Relaxed surfaces of Ni3MnGa (Immm)

Miller indices refer to the conventional cell with roughly a = 18.8 Å, b = 3.8 Å, c = 6.6 Å. A slab's termination, or an adsorbate's site, needn't be the most stable one. Unless it was free, the lattice is the bulk crystal's, which may come from another functional.

A (512) slab (20 Ga, 20 Mn and 60 Ni atoms, net moment 100.5 μB), relaxed in r2SCAN:
100
Lattice="10.0177 0 0 1.8196 11.1808 0 0 0 22.6889" pbc="T T F"
Mn 1.32 2.141 7.045
Ga 6.324 2.139 7.064
Ga 2.79 4.419 7.094
Mn 7.805 4.437 7.082
Mn 4.203 6.689 7.086
Ga 5.533 9.015 7.141
Ni 8.8 2.149 7.248
Ga 9.189 6.726 7.154
Mn 10.523 8.992 7.195
Ni 3.864 2.189 7.273
Ni 5.268 4.394 7.296
Ni 10.323 4.486 7.288
Ni 1.656 6.653 7.313
Ni 6.706 6.768 7.314
Ni 3.041 8.998 7.322
Ni 7.977 8.97 7.295
Ni 4.303 11.144 7.309
Ni 11.812 11.148 7.27
Ni 6.801 11.166 7.257
Ni 9.267 11.175 7.264
Mn 8.644 0.741 9.237
Ni 6.122 0.823 9.242
Ga 9.999 3.035 9.231
Ni 2.48 3.071 9.249
Ni 7.479 3.087 9.236
Ni 1.149 0.821 9.252
Ga 3.638 0.786 9.265
Mn 4.999 3.06 9.294
Mn 1.38 5.305 9.309
Ni 3.865 5.342 9.258
Ni 8.871 5.336 9.266
Ga 6.387 5.361 9.282
Ga 2.756 7.589 9.294
Ni 5.227 7.615 9.264
Ni 10.27 7.578 9.32
Ni 1.605 9.755 9.291
Ni 4.104 9.787 9.298
Ni 6.575 9.794 9.265
Ni 9.124 9.777 9.268
Mn 7.772 7.643 9.356
Ga 7.292 1.643 11.318
Ni 4.789 1.669 11.348
Ni 9.799 1.684 11.332
Ni 6.14 3.949 11.341
Mn 8.645 3.926 11.336
Ni 3.843 8.412 11.314
Ni 6.375 8.399 11.344
Ni 11.383 8.399 11.344
Mn 7.748 10.534 11.294
Ga 2.733 10.586 11.303
Ni 5.227 10.608 11.312
Ni 10.259 10.572 11.337
Mn 2.285 1.691 11.353
Ni 1.131 3.933 11.356
Ga 3.638 3.974 11.371
Ni 2.49 6.225 11.352
Ni 7.522 6.19 11.377
Ga 10.016 6.212 11.386
Mn 5.001 6.264 11.395
Ni 8.906 8.386 11.375
Mn 4.977 9.154 13.333
Ni 2.058 0.281 13.423
Ga 4.542 0.256 13.407
Ni 7.065 0.275 13.431
Mn 9.549 0.312 13.38
Ni 8.45 2.546 13.44
Mn 5.931 2.557 13.395
Ni 4.807 4.794 13.447
Ga 7.291 4.832 13.424
Ni 9.78 4.796 13.437
Ni 3.625 7.021 13.421
Ni 6.175 7.004 13.423
Ni 8.645 7.011 13.391
Ni 11.144 7.043 13.397
Ni 2.479 9.22 13.369
Ni 7.522 9.183 13.425
Ga 9.993 9.209 13.394
Ni 3.451 2.53 13.453
Ga 0.931 2.583 13.458
Mn 2.286 4.876 13.452
Ni 0.606 1.131 15.4
Ni 5.662 1.223 15.393
Ni 7.065 3.428 15.416
Ni 2.129 3.468 15.441
Ni 0.937 5.65 15.419
Ni 3.482 5.623 15.425
Ni 5.948 5.631 15.432
Ni 8.446 5.653 15.38
Ni 4.772 7.828 15.394
Ni 9.708 7.8 15.367
Ni 6.043 10.03 15.375
Ni 11.094 10.144 15.376
Mn 2.226 7.806 15.494
Ga 7.216 7.783 15.548
Ga 3.56 10.072 15.535
Mn 3.125 1.18 15.607
Ga 8.14 1.198 15.595
Ga 4.605 3.478 15.625
Mn 9.609 3.476 15.644
Mn 8.546 10.109 15.603

A (100) slab (8 Ga, 8 Mn and 24 Ni atoms, net moment 39.6 μB), relaxed in r2SCAN with the first 16 atoms held:
40
Lattice="3.6988 0 0 0 6.755 0 0 0 30.9949" pbc="T T F"
Ga 0 0 12.604
Ni 1.849 1.69 12.645
Ni 1.849 5.065 12.645
Mn 0 3.378 12.657
Mn 1.849 0 14.521
Ni 0 1.687 14.533
Ni 0 5.068 14.533
Ga 1.849 3.378 14.574
Ga 0 0 16.438
Ni 1.849 1.664 16.421
Ni 1.849 5.091 16.421
Mn 0 3.378 16.488
Ni 1.849 0 18.229
Ni 0 1.659 18.229
Ni 1.849 3.378 18.229
Ni 0 5.096 18.229
Mn 1.849 0 7.111
Ga 1.849 3.378 7.077
Ni 0 1.838 7.281
Ni 0 4.917 7.281
Ni 0 0 8.865
Ni 1.849 1.709 8.942
Ni 1.849 5.046 8.942
Ni 0 3.378 9.048
Mn 1.849 0 10.682
Ga 1.849 3.378 10.743
Ni 0 1.68 10.765
Ni 0 5.075 10.765
Ga 0 0 20.017
Ni 1.849 1.677 20.037
Mn 0 3.378 19.974
Ni 1.849 5.078 20.037
Mn 1.849 0 21.89
Ni 0 1.71 21.925
Ga 1.849 3.378 21.943
Ni 0 5.045 21.925
Ni 1.849 1.575 23.701
Ni 1.849 5.18 23.701
Ga 0 0 23.912
Mn 0 3.378 23.939

A (312) slab (20 Ga, 20 Mn and 60 Ni atoms, net moment 100.2 μB), relaxed in r2SCAN with the first 36 atoms held:
100
Lattice="10.0478 0 0 0.909 9.9764 0 0 0 25.4034" pbc="T T F"
Ga 2.015 5.302 10.841
Mn 1.609 0.309 10.86
Ni 1.825 2.803 10.857
Ni 2.28 7.793 10.855
Ga 9.546 1.873 11.3
Ni 9.781 4.35 11.324
Mn 9.954 6.865 11.282
Ni 10.252 9.37 11.29
Ni 7.334 0.951 11.766
Ni 7.551 3.426 11.787
Ni 7.768 5.901 11.808
Ni 8.005 8.414 11.787
Ni 5.321 2.502 12.251
Ga 5.556 4.979 12.274
Ni 5.759 7.459 12.284
Mn 6.056 9.963 12.293
Ga 3.039 1.55 12.734
Ni 3.229 4.049 12.718
Mn 3.445 6.543 12.714
Ni 3.683 9.035 12.719
Ni 0.69 0.622 13.168
Mn 0.928 3.114 13.174
Ni 1.144 5.608 13.17
Ga 1.334 8.107 13.154
Ni 8.662 2.198 13.603
Ga 8.865 4.678 13.614
Ni 9.1 7.154 13.637
Mn 9.274 9.67 13.595
Ni 6.416 1.243 14.1
Ni 6.653 3.756 14.08
Ni 6.87 6.231 14.1
Ni 7.087 8.705 14.121
Ni 4.169 0.287 14.598
Mn 4.467 2.791 14.606
Ni 4.64 5.307 14.564
Ga 4.875 7.784 14.587
Ni 9.038 0.432 7.336
Ni 9.275 2.906 7.304
Ni 9.529 5.484 7.283
Ni 9.736 7.925 7.312
Mn 7.332 4.337 7.634
Ga 7.759 9.328 7.561
Ni 7.11 1.822 7.744
Ni 7.568 6.88 7.722
Mn 4.761 0.876 7.983
Ga 5.265 5.866 8.037
Ni 4.999 3.394 8.204
Ni 5.55 8.336 8.192
Ga 2.678 2.457 8.431
Mn 3.168 7.416 8.414
Ni 3.01 4.921 8.607
Ni 3.422 9.965 8.627
Mn 0.631 4.074 8.933
Ga 1.132 9.053 8.936
Ni 0.47 1.56 8.967
Ni 0.9 6.572 8.955
Ni 8.243 0.637 9.507
Ni 8.445 3.131 9.521
Ni 8.679 5.611 9.49
Ni 8.916 8.161 9.496
Ni 6.912 9.684 9.934
Ga 6.218 2.165 9.971
Ni 6.431 4.659 9.987
Mn 6.727 7.142 10.01
Ni 3.919 1.242 10.388
Mn 4.111 3.721 10.428
Ni 4.361 6.234 10.393
Ga 4.613 8.701 10.414
Mn 2.782 9.342 15.013
Ni 2.089 1.853 15.064
Ga 2.374 4.355 15.063
Ni 2.551 6.836 15.057
Ga 9.815 0.958 15.462
Ni 10.062 3.429 15.494
Mn 10.303 5.937 15.454
Ni 10.507 8.417 15.494
Mn 7.69 2.515 15.861
Ni 7.977 4.999 15.907
Ga 8.203 7.496 15.891
Ni 8.428 9.954 15.921
Ni 5.721 4.038 16.445
Ni 5.968 6.566 16.392
Ni 5.468 1.525 16.456
Ni 6.142 9.067 16.458
Ni 3.934 8.099 16.837
Ni 3.508 3.044 16.856
Ga 3.308 0.579 17.006
Mn 3.823 5.564 17.044
Ni 1.903 9.689 17.233
Ni 1.372 4.753 17.259
Ga 1.704 7.21 17.43
Mn 1.232 2.236 17.457
Ni 8.905 1.331 17.676
Ni 9.41 6.268 17.684
Ga 9.173 3.812 17.86
Mn 9.69 8.805 17.89
Ni 6.937 2.735 18.091
Ni 7.376 7.837 18.067
Ga 6.623 0.316 18.186
Mn 7.015 5.323 18.2

A (411) slab (16 Ga, 16 Mn and 48 Ni atoms, net moment 81.2 μB), relaxed in r2SCAN with the first 30 atoms held:
80
Lattice="7.7014 0 0 -0.2978 11.324 0 0 0 24.7923" pbc="T T F"
Ni 3.231 9.009 10.452
Mn 2.962 2.11 10.594
Ni 2.348 6.595 10.747
Ga 1.776 10.933 10.825
Ni 1.48 4.112 11.004
Ni 0.888 8.536 11.128
Ni 0.594 1.635 11.253
Ga 0 6.138 11.431
Ni 7.13 10.476 11.51
Mn 6.813 3.637 11.662
Ni 6.247 8.063 11.805
Ga 5.925 1.137 11.893
Ni 5.354 5.652 12.096
Mn 4.739 9.963 12.126
Ni 4.445 3.182 12.335
Ni 3.851 7.606 12.458
Ni 3.554 0.706 12.581
Mn 2.962 5.249 12.789
Ni 2.348 9.56 12.82
Ga 2.074 2.751 13.022
Ni 1.455 7.15 13.111
Mn 1.186 0.251 13.253
Ni 0.571 4.736 13.406
Ga 0 9.074 13.484
Ni 7.405 2.254 13.663
Ni 6.813 6.677 13.787
Ni 6.221 11.1 13.911
Ga 5.925 4.279 14.09
Ni 5.354 8.617 14.169
Mn 5.037 1.778 14.321
Ni 7.327 11.305 7.336
Ni 6.946 4.357 7.428
Mn 6.538 8.977 7.476
Ni 6.094 1.946 7.655
Ga 5.662 6.46 7.69
Mn 4.638 3.984 7.813
Ni 4.97 10.865 7.889
Ga 3.746 1.434 8.059
Ni 4.178 8.436 8.163
Ni 3.324 6.055 8.441
Ni 2.66 10.38 8.476
Ni 2.403 3.46 8.667
Ga 1.809 8.027 8.65
Ni 1.521 0.996 8.888
Mn 0.938 5.503 8.873
Ga 0.075 2.958 9.176
Ni 0.353 9.892 9.165
Ni 7.198 7.504 9.409
Mn 6.811 0.493 9.52
Ni 6.244 5.026 9.67
Ni 5.643 9.454 9.804
Ni 5.313 2.582 9.911
Ni 4.398 0.106 10.154
Mn 4.782 7.105 10.151
Ga 3.867 4.611 10.354
Ni 4.483 6.222 14.457
Ga 3.831 10.603 14.56
Ni 3.586 3.776 14.752
Mn 2.917 8.108 14.762
Ni 2.677 1.313 15.003
Ni 2.06 5.753 15.105
Ni 1.457 10.183 15.245
Mn 1.167 3.425 15.471
Ni 0.504 7.703 15.512
Ga 0.222 0.93 15.737
Ni 7.349 5.314 15.723
Ni 6.496 2.898 16.013
Mn 6.764 9.705 16.036
Ni 5.598 0.414 16.244
Ga 5.901 7.178 16.281
Ni 5.069 4.835 16.399
Ni 4.382 9.151 16.473
Ni 3.531 6.78 16.748
Ga 4.28 2.434 16.853
Ni 2.814 4.348 16.987
Mn 3.074 11.216 17.104
Ni 1.929 1.914 17.239
Ga 2.041 8.732 17.223
Mn 1.169 6.171 17.387
Ni 0.761 10.842 17.483

A (312) slab (20 Ga, 20 Mn and 60 Ni atoms, net moment 100.2 μB), relaxed in r2SCAN:
100
Lattice="10.0478 0 0 0.909 9.9764 0 0 0 25.4262" pbc="T T F"
Mn 3.821 4.531 7.153
Ga 4.218 9.537 7.191
Ni 3.509 2.027 7.314
Ni 3.953 7.124 7.377
Mn 1.204 1.267 7.496
Ga 1.692 6.271 7.506
Ni 1.531 3.803 7.692
Ni 1.975 8.72 7.73
Ni 9.614 5.346 8.141
Ni 9.812 7.807 8.148
Ni 9.117 0.317 8.215
Ni 9.363 2.827 8.162
Mn 7.377 4.298 8.484
Ga 7.828 9.279 8.461
Ni 7.165 1.789 8.639
Ni 7.598 6.851 8.61
Mn 4.854 0.86 8.931
Ni 5.054 3.36 8.977
Ga 5.327 5.863 8.958
Ni 5.544 8.364 8.958
Ni 2.497 0.015 9.482
Ga 2.692 2.494 9.487
Ni 2.979 5.018 9.451
Mn 3.183 7.48 9.54
Ni 0.431 1.549 9.931
Mn 0.591 4.07 9.93
Ni 0.889 6.573 9.917
Ga 1.082 9.046 9.963
Ni 8.228 0.629 10.429
Ni 8.428 3.118 10.42
Ni 8.669 5.596 10.385
Ni 8.915 8.136 10.392
Ni 6.927 9.656 10.845
Ga 6.218 2.157 10.875
Ni 6.439 4.642 10.871
Mn 6.729 7.14 10.898
Ni 3.917 1.242 11.301
Mn 4.13 3.749 11.302
Ni 4.378 6.228 11.328
Ga 4.653 8.73 11.309
Mn 1.607 0.316 11.796
Ni 1.823 2.801 11.805
Ga 2.017 5.31 11.769
Ni 2.271 7.796 11.817
Ga 9.539 1.886 12.227
Mn 9.948 6.863 12.218
Ni 10.244 9.371 12.234
Ni 9.779 4.357 12.264
Ni 7.332 0.956 12.697
Ni 7.551 3.426 12.713
Ni 7.77 5.896 12.729
Ni 8.005 8.414 12.713
Ni 5.323 2.495 13.162
Ga 5.563 4.966 13.199
Ni 5.767 7.457 13.192
Mn 6.062 9.965 13.209
Ni 3.231 4.051 13.622
Mn 3.447 6.536 13.63
Ni 3.692 9.032 13.609
Ga 3.037 1.542 13.657
Ni 0.676 0.624 14.098
Mn 0.924 3.103 14.124
Ni 1.137 5.61 14.125
Ga 1.31 8.099 14.117
Mn 9.282 9.688 14.528
Ni 8.663 2.21 14.556
Ga 8.884 4.695 14.551
Ni 9.084 7.172 14.582
Ni 6.433 1.256 15.041
Ni 6.674 3.734 15.006
Ni 6.874 6.223 14.997
Ni 7.095 8.692 15.034
Ni 4.165 0.279 15.51
Mn 4.463 2.782 15.497
Ni 4.623 5.303 15.496
Ga 4.881 7.782 15.463
Ga 2.362 4.358 15.939
Ni 2.557 6.837 15.945
Mn 2.78 9.349 15.887
Ni 2.075 1.834 15.976
Ni 10.048 3.492 16.449
Ga 9.775 0.989 16.468
Mn 10.248 5.992 16.496
Ni 10.467 8.465 16.468
Ni 7.504 0.001 16.816
Ni 7.937 5.063 16.787
Mn 7.724 2.554 16.943
Ga 8.183 7.55 16.966
Ni 5.985 6.535 17.211
Ni 5.487 1.506 17.286
Ni 5.739 4.025 17.265
Ni 6.199 9.021 17.279
Ni 3.523 3.049 17.734
Ni 3.988 8.108 17.696
Ga 3.362 0.581 17.92
Mn 3.85 5.585 17.93
Ni 2.01 9.705 18.049
Ni 1.545 4.825 18.112
Ga 1.745 7.292 18.235
Mn 1.233 2.321 18.274

A (211) slab (16 Ga, 16 Mn and 48 Ni atoms, net moment 80.5 μB), relaxed in r2SCAN with the first 30 atoms held:
80
Lattice="7.7014 0 0 -2.0742 9.8314 0 0 0 26.3831" pbc="T T F"
Ni 6.519 1.615 10.965
Ga -1.776 9.381 11.101
Ni -0.322 7.427 11.262
Mn 1.186 5.511 11.467
Ni 2.668 3.398 11.588
Ga 4.148 1.309 11.716
Ni 3.577 9.126 11.884
Ni 5.037 7.155 12.041
Ni 6.496 5.184 12.199
Ga 0.298 3.169 12.366
Ni 1.778 1.081 12.495
Mn 1.186 8.799 12.616
Ni 2.694 6.883 12.821
Ga 4.148 4.928 12.981
Ni 5.629 2.863 13.118
Mn 7.111 0.824 13.265
Ni -1.205 8.599 13.393
Ni 0.298 6.62 13.573
Ni 1.801 4.641 13.753
Mn 3.26 2.584 13.88
Ni 4.743 0.545 14.027
Ga 4.148 8.311 14.164
Ni 5.603 6.357 14.325
Mn -0.59 4.44 14.529
Ni 0.892 2.327 14.65
Ga 2.372 0.239 14.779
Ni 1.801 8.056 14.946
Ni 3.26 6.084 15.104
Ni 4.72 4.113 15.261
Ga 6.223 2.099 15.429
Mn 3.138 2.955 7.162
Ni 4.346 0.779 7.472
Ni 3.843 8.675 7.626
Mn -0.68 4.755 7.693
Ni 5.351 6.782 7.815
Ga 1.988 0.554 7.93
Ni 0.695 2.622 8.048
Mn 2.944 6.511 8.297
Ni 1.413 8.484 8.297
Ga 5.954 2.388 8.479
Ni 4.55 4.468 8.525
Ni 7.402 0.409 8.81
Ni -0.915 8.3 8.95
Ni 0.553 6.328 9.141
Ga 2.069 4.264 9.236
Ni 3.565 2.155 9.438
Mn 5.054 0.046 9.618
Ni 4.455 7.913 9.795
Ni -0.303 3.925 10.033
Ga 5.968 5.976 9.954
Mn 1.217 1.881 10.233
Ni 0.572 9.676 10.347
Ni 2.082 7.665 10.511
Ni 3.575 5.689 10.672
Mn 5.046 3.63 10.81
Ni 7.677 0.002 15.556
Mn -0.616 7.758 15.685
Ni 0.933 5.845 15.874
Ga 2.355 3.854 16.001
Ni 3.864 1.805 16.178
Mn 3.209 9.594 16.311
Ni 4.691 7.533 16.456
Ni 6.211 5.57 16.623
Ni 0.022 3.575 16.782
Mn 1.448 1.493 16.891
Ni 0.89 9.258 17.159
Ni 3.836 5.247 17.324
Ga 2.369 7.232 17.382
Mn 5.378 3.373 17.696
Ni 6.806 1.245 17.764
Ni -0.008 7.025 17.943
Ga -1.516 9.015 17.97
Ni 1.571 5.009 18.085
Ni 2.973 3.019 18.218
Ga 4.389 0.996 18.537
Ni 3.815 8.872 18.454
Ni -0.662 4.851 18.746
Mn 5.257 6.638 18.715
Ni 2.014 0.851 19.028
Ga 0.639 2.85 19.038

A (001) slab (16 Ga, 16 Mn and 48 Ni atoms, net moment 80 μB), relaxed in r2SCAN with the first 40 atoms held:
80
Lattice="3.6988 0 0 0 18.5613 0 0 0 26.1314" pbc="T T F"
Ni 0 0 10.518
Ga 1.849 1.792 10.518
Mn 0 3.708 10.518
Ga 1.849 5.625 10.518
Mn 0 7.539 10.518
Ni 1.849 9.281 10.518
Mn 0 11.022 10.518
Ga 1.849 12.936 10.518
Mn 0 14.853 10.518
Ga 1.849 16.77 10.518
Ni 1.849 0 12.176
Ni 0 1.809 12.182
Ni 1.849 3.696 12.205
Ni 0 5.585 12.208
Ni 1.849 7.472 12.231
Ni 0 9.281 12.236
Ni 1.849 11.089 12.231
Ni 0 12.977 12.208
Ni 1.849 14.865 12.205
Ni 0 16.753 12.182
Ni 0 0 13.895
Mn 1.849 1.742 13.895
Ga 0 3.655 13.895
Mn 1.849 5.572 13.895
Ga 0 7.489 13.895
Ni 1.849 9.281 13.895
Ga 0 11.072 13.895
Mn 1.849 12.989 13.895
Ga 0 14.906 13.895
Mn 1.849 16.82 13.895
Ni 1.849 0 15.614
Ni 0 1.809 15.608
Ni 1.849 3.696 15.585
Ni 0 5.585 15.582
Ni 1.849 7.472 15.559
Ni 0 9.281 15.554
Ni 1.849 11.089 15.559
Ni 0 12.977 15.582
Ni 1.849 14.865 15.585
Ni 0 16.753 15.608
Mn 1.849 1.74 7.079
Mn 1.849 5.563 7.094
Ni 1.849 9.281 7.142
Mn 1.849 12.998 7.094
Mn 1.849 16.821 7.079
Ni 0 0 7.246
Ga 0 3.658 7.215
Ga 0 7.581 7.172
Ga 0 10.981 7.172
Ga 0 14.903 7.215
Ni 1.849 0 8.84
Ni 0 1.819 8.834
Ni 1.849 3.706 8.827
Ni 0 5.613 8.79
Ni 1.849 7.475 8.798
Ni 0 9.281 8.825
Ni 1.849 11.086 8.798
Ni 0 12.949 8.79
Ni 1.849 14.855 8.827
Ni 0 16.742 8.834
Ga 1.849 5.612 17.249
Ga 1.849 12.949 17.249
Ni 0 0 17.337
Ga 1.849 1.792 17.288
Mn 0 3.706 17.293
Mn 0 7.547 17.285
Mn 0 11.014 17.285
Mn 0 14.856 17.293
Ga 1.849 16.769 17.288
Ni 1.849 9.281 17.352
Ni 0 5.618 18.835
Ni 0 12.944 18.835
Ni 1.849 0 18.907
Ni 0 1.837 18.888
Ni 1.849 3.713 18.855
Ni 1.849 7.444 18.918
Ni 1.849 11.117 18.918
Ni 1.849 14.849 18.855
Ni 0 16.724 18.888
Ni 0 9.281 18.989

A (101) slab (8 Ga, 8 Mn and 24 Ni atoms, net moment 40.1 μB), relaxed in r2SCAN with the first 14 atoms held:
40
Lattice="3.6988 0 0 1.8494 9.8762 0 0 0 26.643" pbc="T T F"
Ni 1.849 6.361 11.251
Mn 1.849 0.674 11.522
Ni 3.699 4.596 11.918
Ga 1.849 8.751 12.177
Ni 1.849 2.898 12.542
Mn 3.699 6.95 12.832
Ni 3.699 1.196 13.155
Ga 1.849 5.149 13.488
Ni 3.699 9.291 13.779
Ni 3.699 3.465 14.1
Ni 1.849 7.516 14.422
Ga 1.849 1.782 14.713
Ni 3.699 5.734 15.046
Mn 1.849 9.857 15.369
Ga 1.849 2.846 7.269
Ni 3.699 6.856 7.609
Ni 3.699 1.181 7.775
Ni 1.849 5.182 8.167
Ga 3.699 9.345 8.242
Ni 3.699 3.457 8.658
Mn 1.849 7.592 8.977
Ni 1.849 1.665 9.319
Ga 3.699 5.739 9.715
Ni 3.699 0.009 9.908
Mn 1.849 3.923 10.333
Ni 3.699 8.146 10.608
Ni 3.699 2.302 10.903
Ni 1.849 4.034 15.669
Ga 3.699 8.064 16.029
Ni 3.699 2.335 16.27
Mn 1.849 6.285 16.675
Ni 1.849 0.571 16.952
Ni 3.699 4.625 17.264
Ni 1.849 8.653 17.637
Mn 1.849 2.96 17.91
Ni 3.699 6.866 18.256
Ga 3.699 1.179 18.492
Ni 1.849 5.25 18.833
Mn 3.699 9.155 19.136
Ni 3.699 3.669 19.375

A (100) slab (8 Ga, 8 Mn and 24 Ni atoms, net moment 39.5 μB), relaxed in r2SCAN:
40
Lattice="3.6988 0 0 0 6.755 0 0 0 30.9773" pbc="T T F"
Mn 1.849 0 7.009
Ga 1.849 3.378 7.125
Ni 0 1.807 7.284
Ni 0 4.948 7.284
Ga 0 0 8.998
Ni 1.849 1.645 9.043
Ni 1.849 5.11 9.043
Mn 0 3.378 9.152
Ni 0 1.636 10.845
Ni 1.849 3.378 10.848
Ni 0 5.119 10.845
Ni 1.849 0 10.852
Ga 0 0 12.647
Mn 0 3.378 12.578
Ni 1.849 1.665 12.657
Ni 1.849 5.09 12.657
Ni 0 1.69 14.544
Ga 1.849 3.378 14.501
Ni 0 5.065 14.544
Mn 1.849 0 14.556
Ni 1.849 1.688 16.434
Mn 0 3.378 16.421
Ni 1.849 5.067 16.434
Ga 0 0 16.476
Ni 0 1.713 18.32
Ga 1.849 3.378 18.33
Ni 0 5.042 18.32
Mn 1.849 0 18.4
Ni 0 0 20.129
Ni 1.849 1.742 20.132
Ni 0 3.378 20.125
Ni 1.849 5.013 20.132
Mn 1.849 0 21.825
Ni 0 1.732 21.934
Ni 0 5.023 21.934
Ga 1.849 3.378 21.98
Ni 1.849 1.57 23.694
Ni 1.849 5.185 23.694
Ga 0 0 23.852
Mn 0 3.378 23.969

A (201) slab (16 Ga, 16 Mn and 48 Ni atoms, net moment 79.5 μB), relaxed in r2SCAN:
80
Lattice="3.6988 0 0 0 22.9574 0 0 0 25.2517" pbc="T T F"
Ni 0 12.255 7.297
Ga 1.849 3.498 7.548
Mn 0 14.846 7.496
Ni 1.849 5.955 7.918
Mn 1.849 8.614 7.888
Ni 0 17.44 7.886
Ga 0 19.971 8.059
Ni 1.849 11.052 8.291
Ni 0 2.016 8.446
Ni 0 22.379 8.388
Ni 1.849 13.46 8.523
Ni 0 4.455 8.755
Ni 1.849 15.921 8.848
Ga 0 6.998 9.04
Mn 1.849 18.449 9.082
Ni 0 9.537 9.27
Ga 1.849 0.558 9.412
Ni 1.849 20.934 9.357
Mn 0 12.079 9.624
Ni 1.849 2.945 9.845
Ni 0 14.49 9.934
Mn 1.849 5.392 10.246
Ga 0 16.91 10.251
Ni 1.849 7.973 10.385
Ni 0 19.435 10.545
Ga 1.849 10.517 10.704
Mn 0 21.953 10.735
Ni 0 1.491 10.854
Ni 1.849 13.031 11.036
Ni 0 3.967 11.217
Ni 1.849 15.465 11.28
Ni 0 6.457 11.556
Ni 1.849 17.91 11.578
Mn 0 8.957 11.749
Ga 1.849 20.411 11.896
Ni 1.849 0.003 12.025
Ni 0 11.476 12.092
Mn 1.849 2.564 12.227
Ga 0 14.009 12.352
Ni 1.849 4.977 12.631
Ni 0 16.439 12.62
Ga 1.849 7.407 12.9
Mn 0 18.853 13.025
Ni 1.849 9.941 13.159
Ni 0 21.414 13.227
Ga 0 1.005 13.356
Mn 1.849 12.459 13.503
Ni 0 3.507 13.674
Ni 1.849 14.959 13.695
Ni 0 5.951 13.972
Ni 1.849 17.45 14.035
Ni 0 8.386 14.216
Ni 1.849 19.926 14.398
Ga 0 10.899 14.548
Mn 1.849 22.421 14.516
Ni 1.849 1.981 14.707
Ni 0 13.444 14.867
Ga 1.849 4.507 15
Mn 0 16.025 15.006
Ni 1.849 6.927 15.318
Ni 0 18.472 15.407
Mn 1.849 9.337 15.628
Ga 0 20.859 15.84
Ni 0 0.483 15.895
Ni 1.849 11.88 15.982
Mn 0 2.968 16.17
Ga 1.849 14.419 16.212
Ni 0 5.496 16.404
Ni 1.849 16.962 16.497
Ni 0 7.957 16.729
Ni 1.849 19.4 16.806
Ni 1.849 21.995 16.864
Ni 0 10.364 16.961
Ga 1.849 1.446 17.192
Ni 0 15.461 17.333
Ni 1.849 3.977 17.366
Mn 0 12.803 17.364
Ga 0 17.919 17.704
Mn 1.849 6.571 17.756
Ni 1.849 9.161 17.955
